Relaxed structures: Im-3m Nb(100) on Pnma TiSi(210)

9 cells of Nb(100) on 2 of TiSi(210), with [010] along [1-20]; the film is strained by +0.9% and −1.4% in the plane and +0.4% along its normal. The learned potential PET-MAD placed the film on the substrate, for up to three pairs of terminations. DFT then relaxed up to 6 Å on each side of the interface, with the rest of the substrate held and the rest of the film rigid, and the same atoms of each slab alone.

The interface (Nb63Si40Ti40), relaxed in r2SCAN+rVV10:
143
Lattice="0 9.7399 0 -9.9762 0 0 0 0 35.84" pbc="T T F"
Si -9.239 1.668 6.787
Si -4.251 1.668 6.787
Si -8.221 6.538 6.786
Si -3.233 6.538 6.786
Ti -8.096 4.033 7.226
Ti -3.108 4.033 7.226
Ti -9.363 8.901 7.224
Ti -4.375 8.901 7.224
Si -5.653 3.433 7.499
Si -0.665 3.433 7.499
Si -6.817 8.303 7.498
Si -1.829 8.303 7.498
Ti -6.835 1.139 7.643
Ti -1.847 1.139 7.643
Ti -5.636 6.01 7.645
Ti -0.648 6.01 7.645
Si -9.316 4.338 9.369
Si -4.328 4.338 9.369
Si -8.144 9.208 9.367
Si -3.156 9.208 9.367
Ti -9.322 1.777 9.455
Ti -4.334 1.777 9.455
Ti -8.137 6.647 9.455
Ti -3.149 6.647 9.455
Ti -6.868 3.752 9.966
Ti -1.88 3.752 9.966
Ti -5.604 8.623 9.966
Ti -0.616 8.623 9.966
Si -6.733 1.203 10.145
Si -1.745 1.203 10.145
Si -5.738 6.073 10.146
Si -0.75 6.073 10.146
Si -8.204 2.121 11.76
Si -3.216 2.121 11.76
Si -9.254 6.991 11.76
Si -4.266 6.991 11.76
Ti -9.337 4.425 11.906
Ti -4.349 4.425 11.906
Ti -8.121 9.295 11.906
Ti -3.133 9.295 11.906
Ti -5.627 1.549 12.398
Ti -0.639 1.549 12.398
Ti -6.843 6.419 12.398
Ti -1.855 6.419 12.398
Si -5.683 8.725 12.478
Si -0.721 8.723 12.542
Si -1.756 3.849 12.554
Si -6.779 3.862 12.579
Si -3.256 4.821 14.097
Si -9.258 9.644 14.198
Si -4.269 9.668 14.158
Ti -3.128 2.244 14.315
Ti -8.127 2.256 14.348
Si -8.24 4.816 14.27
Ti -9.392 7.101 14.343
Ti -4.406 7.121 14.35
Ti -6.849 9.107 14.613
Ti -1.866 9.092 14.82
Si -5.701 1.661 14.933
Si -0.681 1.672 14.936
Ti -0.698 4.245 14.933
Ti -5.668 4.258 14.907
Si -1.843 6.534 14.98
Si -6.892 6.575 15.05
Ti -3.253 4.878 16.521
Si -4.309 2.587 16.617
Ti -9.32 0.042 16.734
Ti -4.373 0.058 16.702
Si -9.309 2.666 16.696
Si -3.28 7.453 16.77
Ti -8.072 4.957 16.937
Si -6.862 9.194 16.99
Ti -1.893 1.929 17.069
Ti -6.843 1.982 17.143
Ti -5.646 6.935 17.22
Ti -0.847 6.809 17.31
Si -1.794 9.224 17.385
Si -5.506 4.375 17.813
Si -1.341 4.261 17.992
Si -8.366 7.477 18.065
Nb -3.539 2.838 19.115
Nb -3.39 5.805 19.103
Nb -9.951 2.409 19.236
Nb -3.45 8.743 19.255
Nb -0.187 9.026 19.4
Nb -6.758 9.263 19.436
Nb -7.053 2.968 19.488
Nb -9.748 5.646 19.462
Nb -6.723 5.999 19.501
Nb -1.862 0.941 20.871
Nb -5.11 1.014 20.92
Nb -5.079 4.233 20.93
Nb -1.739 4.159 20.915
Nb -1.737 7.393 20.958
Nb -8.395 7.522 21.046
Nb -5.066 7.487 21.03
Nb -8.482 0.99 21.073
Nb -8.42 4.236 21.196
Nb -3.462 2.544 22.522
Nb -0.183 2.526 22.641
Nb -3.415 5.799 22.604
Nb -6.772 9.116 22.627
Nb -3.438 9.064 22.598
Nb -0.158 9.056 22.604
Nb -6.74 2.573 22.691
Nb -0.147 5.831 22.684
Nb -6.704 5.886 22.695
Nb -8.444 0.934 24.281
Nb -5.119 0.934 24.281
Nb -1.793 0.934 24.281
Nb -8.444 4.18 24.281
Nb -5.119 4.18 24.281
Nb -1.793 4.18 24.281
Nb -8.444 7.427 24.281
Nb -5.119 7.427 24.281
Nb -1.793 7.427 24.281
Nb -6.781 2.557 25.948
Nb -3.456 2.557 25.948
Nb -0.13 2.557 25.948
Nb -6.781 5.804 25.948
Nb -3.456 5.804 25.948
Nb -0.13 5.804 25.948
Nb -6.781 9.051 25.948
Nb -3.456 9.051 25.948
Nb -0.13 9.051 25.948
Nb -8.446 0.931 27.611
Nb -5.12 0.931 27.611
Nb -1.795 0.931 27.611
Nb -8.446 4.178 27.611
Nb -5.12 4.178 27.611
Nb -1.795 4.178 27.611
Nb -8.446 7.424 27.611
Nb -5.12 7.424 27.611
Nb -1.795 7.424 27.611
Nb -6.785 2.551 29.086
Nb -3.46 2.551 29.086
Nb -0.134 2.551 29.086
Nb -6.785 5.798 29.086
Nb -3.46 5.798 29.086
Nb -0.134 5.798 29.086
Nb -6.785 9.045 29.086
Nb -3.46 9.045 29.086
Nb -0.134 9.045 29.086

The strained slab of Im-3m Nb(100) alone (Nb63), relaxed in r2SCAN+rVV10:
63
Lattice="0 9.7399 0 -9.9762 0 0 0 0 23.04" pbc="T T F"
Nb -6.716 2.595 6.738
Nb -3.39 2.59 6.737
Nb -0.065 2.589 6.737
Nb -6.72 5.84 6.738
Nb -3.394 5.838 6.737
Nb -0.069 5.836 6.739
Nb -6.717 9.087 6.738
Nb -3.39 9.084 6.737
Nb -0.067 9.084 6.738
Nb -8.378 0.977 8.197
Nb -5.052 0.979 8.197
Nb -1.727 0.974 8.197
Nb -8.377 4.224 8.198
Nb -5.052 4.225 8.197
Nb -1.726 4.221 8.197
Nb -8.377 7.47 8.197
Nb -5.051 7.472 8.197
Nb -1.726 7.467 8.197
Nb -6.712 2.608 9.857
Nb -3.387 2.604 9.858
Nb -0.062 2.602 9.858
Nb -0.061 5.849 9.857
Nb -6.712 5.854 9.857
Nb -3.387 5.851 9.857
Nb -6.712 9.101 9.857
Nb -3.387 9.098 9.857
Nb -0.061 9.096 9.857
Nb -8.371 0.987 11.518
Nb -5.046 0.987 11.518
Nb -1.72 0.987 11.518
Nb -8.371 4.234 11.518
Nb -5.046 4.234 11.518
Nb -1.72 4.234 11.518
Nb -8.371 7.481 11.518
Nb -5.046 7.481 11.518
Nb -1.72 7.481 11.518
Nb -6.708 2.611 13.186
Nb -3.383 2.611 13.186
Nb -0.057 2.611 13.186
Nb -6.708 5.858 13.186
Nb -3.383 5.858 13.186
Nb -0.057 5.858 13.186
Nb -6.708 9.104 13.186
Nb -3.383 9.104 13.186
Nb -0.057 9.104 13.186
Nb -8.373 0.985 14.849
Nb -5.047 0.985 14.849
Nb -1.722 0.985 14.849
Nb -8.373 4.231 14.849
Nb -5.047 4.231 14.849
Nb -1.722 4.231 14.849
Nb -8.373 7.478 14.849
Nb -5.047 7.478 14.849
Nb -1.722 7.478 14.849
Nb -6.712 2.605 16.323
Nb -3.387 2.605 16.323
Nb -0.061 2.605 16.323
Nb -6.712 5.852 16.323
Nb -3.387 5.852 16.323
Nb -0.061 5.852 16.323
Nb -6.712 9.098 16.323
Nb -3.387 9.098 16.323
Nb -0.061 9.098 16.323
